Relaxed surfaces of CuGeCdO4 (P4122)

Miller indices refer to the conventional cell with roughly a = 5.9 Å, c = 9.1 Å. A slab's termination, or an adsorbate's site, needn't be the most stable one. Unless it was free, the lattice is the bulk crystal's, which may come from another functional.

A (001) slab with OH added as an adsorbate (8 Cd, 8 Cu, 8 Ge, 1 H and 33 O atoms, net moment 1 μB), relaxed in r2SCAN with the first 29 atoms held:
58
Lattice="8.395 0 0 0 8.395 0 0 0 23.5103" pbc="T T F"
Cd 5.778 0.755 6.297
O 7.6 1.737 6.392
O 3.614 0.685 6.557
O 3.422 5.799 6.69
O 7.227 5.05 6.884
O 5.498 3.28 7.024
Cu 5.29 5.35 6.97
O 1.403 7.824 7.148
Ge 3.177 7.451 7.181
Cu 0.998 1.293 7.264
Ge 7.326 3.316 7.253
O 5.376 7.32 7.433
O 0.858 3.224 7.507
Cd 0.04 6.402 8.001
Cd 3.988 2.214 8.112
O 3.357 7.355 9.061
O 7.407 3.079 9.161
O 0.863 1.381 9.312
O 5.05 5.533 9.342
Ge 5.33 7.346 9.31
Cu 7.294 1.096 9.44
Ge 1.008 3.261 9.38
O 2.849 3.361 9.401
Cu 3.11 5.335 9.362
O 7.163 7.534 9.403
O 5.246 0.885 9.611
O 1.051 5.147 9.637
Cd 1.979 8.342 10.436
Cd 6.177 4.243 10.552
O 1.025 3.279 11.29
O 5.165 7.495 11.385
Cu 3.085 3.117 11.54
O 7.05 0.777 11.598
Ge 5.224 0.997 11.603
O 5.002 2.814 11.567
O 2.894 5.072 11.648
Ge 1.043 5.187 11.663
Cu 7.27 7.252 11.719
O 0.935 7.065 11.822
O 3.167 1.151 11.874
O 7.5 5.328 11.868
Cd 0.06 1.832 12.702
Cd 4.226 6.195 12.992
O 5.111 1.096 13.537
O 0.946 4.882 13.489
Ge 3.21 1.044 13.741
O 7.167 3.198 13.726
Cu 1.078 7.282 13.844
Cu 5.362 3.019 13.932
Ge 7.472 5.027 13.959
O 2.967 7.676 14.021
O 5.576 4.884 14.124
O 1.46 1.329 14.227
O 7.69 6.816 14.154
O 3.569 2.754 14.405
Cd 1.548 3.419 14.996
O 8.139 4.52 15.743
H 8.3 5.331 16.236

A (001) slab with OH added as an adsorbate (8 Cd, 8 Cu, 8 Ge, 1 H and 33 O atoms, net moment 1 μB), relaxed in r2SCAN with the first 29 atoms held:
58
Lattice="8.395 0 0 0 8.395 0 0 0 23.5103" pbc="T T F"
Cd 5.778 0.755 6.297
O 7.6 1.737 6.392
O 3.614 0.685 6.557
O 3.422 5.799 6.69
O 7.227 5.05 6.884
O 5.498 3.28 7.024
Cu 5.29 5.35 6.97
O 1.403 7.824 7.148
Ge 3.177 7.451 7.181
Cu 0.998 1.293 7.264
Ge 7.326 3.316 7.253
O 5.376 7.32 7.433
O 0.858 3.224 7.507
Cd 0.04 6.402 8.001
Cd 3.988 2.214 8.112
O 3.357 7.355 9.061
O 7.407 3.079 9.161
O 0.863 1.381 9.312
O 5.05 5.533 9.342
Ge 5.33 7.346 9.31
Cu 7.294 1.096 9.44
Ge 1.008 3.261 9.38
O 2.849 3.361 9.401
Cu 3.11 5.335 9.362
O 7.163 7.534 9.403
O 5.246 0.885 9.611
O 1.051 5.147 9.637
Cd 1.979 8.342 10.436
Cd 6.177 4.243 10.552
O 1.019 3.281 11.272
O 5.248 7.51 11.414
Cu 3.093 3.101 11.549
O 7.112 0.86 11.619
Ge 5.267 1.007 11.633
O 5.019 2.812 11.58
Ge 1.084 5.211 11.649
Cu 7.325 7.314 11.65
O 2.913 5.075 11.658
O 0.9 7.048 11.788
O 3.189 1.123 11.905
O 7.434 5.372 11.876
Cd 0.103 1.885 12.834
Cd 4.17 6.273 12.998
O 0.867 4.755 13.413
O 5.166 1.065 13.557
Ge 7.397 5.038 13.731
Ge 3.219 1.059 13.777
Cu 5.437 2.989 13.953
O 7.249 3.228 14.006
O 5.543 4.876 13.967
O 3.002 7.714 14.157
O 1.556 1.546 14.34
O 3.692 2.779 14.306
Cu 1.232 6.929 14.471
O 7.79 6.53 14.561
Cd 1.882 3.681 15.021
O 1.874 5.659 15.857
H 2.722 5.952 16.208

A (001) slab (8 Cd, 8 Cu, 8 Ge and 32 O atoms), relaxed in HSE06+D4 with the first 29 atoms held:
56
Lattice="8.395 0 0 0 8.395 0 0 0 23.5103" pbc="T T F"
Cd 5.778 0.755 6.297
O 7.6 1.737 6.392
O 3.614 0.685 6.557
O 3.422 5.799 6.69
O 7.227 5.05 6.884
O 5.498 3.28 7.024
Cu 5.29 5.35 6.97
O 1.403 7.824 7.148
Ge 3.177 7.451 7.181
Cu 0.998 1.293 7.264
Ge 7.326 3.316 7.253
O 5.376 7.32 7.433
O 0.858 3.224 7.507
Cd 0.04 6.402 8.001
Cd 3.988 2.214 8.112
O 3.357 7.355 9.061
O 7.407 3.079 9.161
O 0.863 1.381 9.312
O 5.05 5.533 9.342
Ge 5.33 7.346 9.31
Cu 7.294 1.096 9.44
Ge 1.008 3.261 9.38
O 2.849 3.361 9.401
Cu 3.11 5.335 9.362
O 7.163 7.534 9.403
O 5.246 0.885 9.611
O 1.051 5.147 9.637
Cd 1.979 8.342 10.436
Cd 6.177 4.243 10.552
O 1.046 3.314 11.347
O 5.244 7.448 11.327
Cu 3.105 3.102 11.51
O 7.036 0.83 11.58
Ge 5.205 0.934 11.58
O 5.063 2.807 11.645
O 2.96 5.053 11.57
Ge 1.133 5.245 11.643
O 0.854 7.049 11.611
Cu 7.311 7.261 11.606
O 3.211 1.123 11.785
O 7.554 5.238 11.883
Cd 8.215 1.995 12.794
Cd 4.23 6.202 12.944
O 5.032 0.978 13.442
O 1.169 5.265 13.508
Ge 3.113 0.879 13.674
Cu 5.176 2.903 13.686
Ge 7.358 5.136 13.743
O 5.589 4.764 13.768
O 1.292 0.91 13.879
Cu 1.08 7.245 13.956
O 3.019 7.547 14.049
O 7.599 6.786 14.22
O 7.798 3.51 14.35
O 3.362 2.473 14.509
Cd 1.559 3.464 14.643

A (001) slab with OH added as an adsorbate (8 Cd, 8 Cu, 8 Ge, 1 H and 33 O atoms, net moment 1 μB), relaxed in HSE06+D4 with the first 29 atoms held:
58
Lattice="8.395 0 0 0 8.395 0 0 0 23.5103" pbc="T T F"
Cd 5.778 0.755 6.297
O 7.6 1.737 6.392
O 3.614 0.685 6.557
O 3.422 5.799 6.69
O 7.227 5.05 6.884
O 5.498 3.28 7.024
Cu 5.29 5.35 6.97
O 1.403 7.824 7.148
Ge 3.177 7.451 7.181
Cu 0.998 1.293 7.264
Ge 7.326 3.316 7.253
O 5.376 7.32 7.433
O 0.858 3.224 7.507
Cd 0.04 6.402 8.001
Cd 3.988 2.214 8.112
O 3.357 7.355 9.061
O 7.407 3.079 9.161
O 0.863 1.381 9.312
O 5.05 5.533 9.342
Ge 5.33 7.346 9.31
Cu 7.294 1.096 9.44
Ge 1.008 3.261 9.38
O 2.849 3.361 9.401
Cu 3.11 5.335 9.362
O 7.163 7.534 9.403
O 5.246 0.885 9.611
O 1.051 5.147 9.637
Cd 1.979 8.342 10.436
Cd 6.177 4.243 10.552
O 1.023 3.286 11.267
O 5.157 7.504 11.36
O 5.004 2.811 11.526
Cu 3.093 3.128 11.513
O 7.043 0.774 11.589
Ge 5.223 1.001 11.569
O 2.885 5.077 11.632
Ge 1.042 5.194 11.627
Cu 7.269 7.255 11.689
O 3.173 1.159 11.831
O 7.5 5.333 11.829
O 0.939 7.062 11.79
Cd 0.037 1.869 12.651
Cd 4.2 6.221 12.946
O 0.927 4.876 13.44
O 5.097 1.122 13.495
Ge 3.2 1.062 13.682
O 7.133 3.213 13.667
Cu 1.066 7.294 13.8
Cu 5.348 3.038 13.863
Ge 7.46 5.04 13.888
O 5.558 4.882 14.035
O 2.954 7.702 13.975
O 1.458 1.365 14.149
O 7.671 6.817 14.086
O 3.561 2.786 14.312
Cd 1.549 3.438 14.927
O 8.121 4.52 15.671
H 8.235 5.317 16.194

A (001) slab with OH added as an adsorbate (8 Cd, 8 Cu, 8 Ge, 1 H and 33 O atoms, net moment 1 μB), relaxed in HSE06+D4 with the first 29 atoms held:
58
Lattice="8.395 0 0 0 8.395 0 0 0 23.5103" pbc="T T F"
Cd 5.778 0.755 6.297
O 7.6 1.737 6.392
O 3.614 0.685 6.557
O 3.422 5.799 6.69
O 7.227 5.05 6.884
O 5.498 3.28 7.024
Cu 5.29 5.35 6.97
O 1.403 7.824 7.148
Ge 3.177 7.451 7.181
Cu 0.998 1.293 7.264
Ge 7.326 3.316 7.253
O 5.376 7.32 7.433
O 0.858 3.224 7.507
Cd 0.04 6.402 8.001
Cd 3.988 2.214 8.112
O 3.357 7.355 9.061
O 7.407 3.079 9.161
O 0.863 1.381 9.312
O 5.05 5.533 9.342
Ge 5.33 7.346 9.31
Cu 7.294 1.096 9.44
Ge 1.008 3.261 9.38
O 2.849 3.361 9.401
Cu 3.11 5.335 9.362
O 7.163 7.534 9.403
O 5.246 0.885 9.611
O 1.051 5.147 9.637
Cd 1.979 8.342 10.436
Cd 6.177 4.243 10.552
O 1.015 3.288 11.252
O 5.24 7.52 11.385
O 5.024 2.807 11.533
Cu 3.102 3.114 11.522
O 7.107 0.858 11.614
Ge 5.269 1.011 11.593
O 2.902 5.075 11.647
Ge 1.08 5.213 11.617
Cu 7.335 7.321 11.626
O 7.437 5.381 11.826
O 0.911 7.043 11.77
O 3.189 1.138 11.854
Cd 0.084 1.923 12.795
Cd 4.154 6.3 12.942
O 0.837 4.747 13.371
O 5.144 1.096 13.514
Ge 3.206 1.078 13.705
Ge 7.378 5.05 13.665
Cu 5.413 3.013 13.872
O 7.209 3.245 13.949
O 5.522 4.876 13.868
O 2.979 7.739 14.078
O 3.673 2.823 14.179
O 1.559 1.578 14.272
O 7.749 6.562 14.448
Cu 1.203 6.95 14.384
Cd 1.892 3.706 14.957
O 1.855 5.681 15.767
H 2.656 5.998 16.187
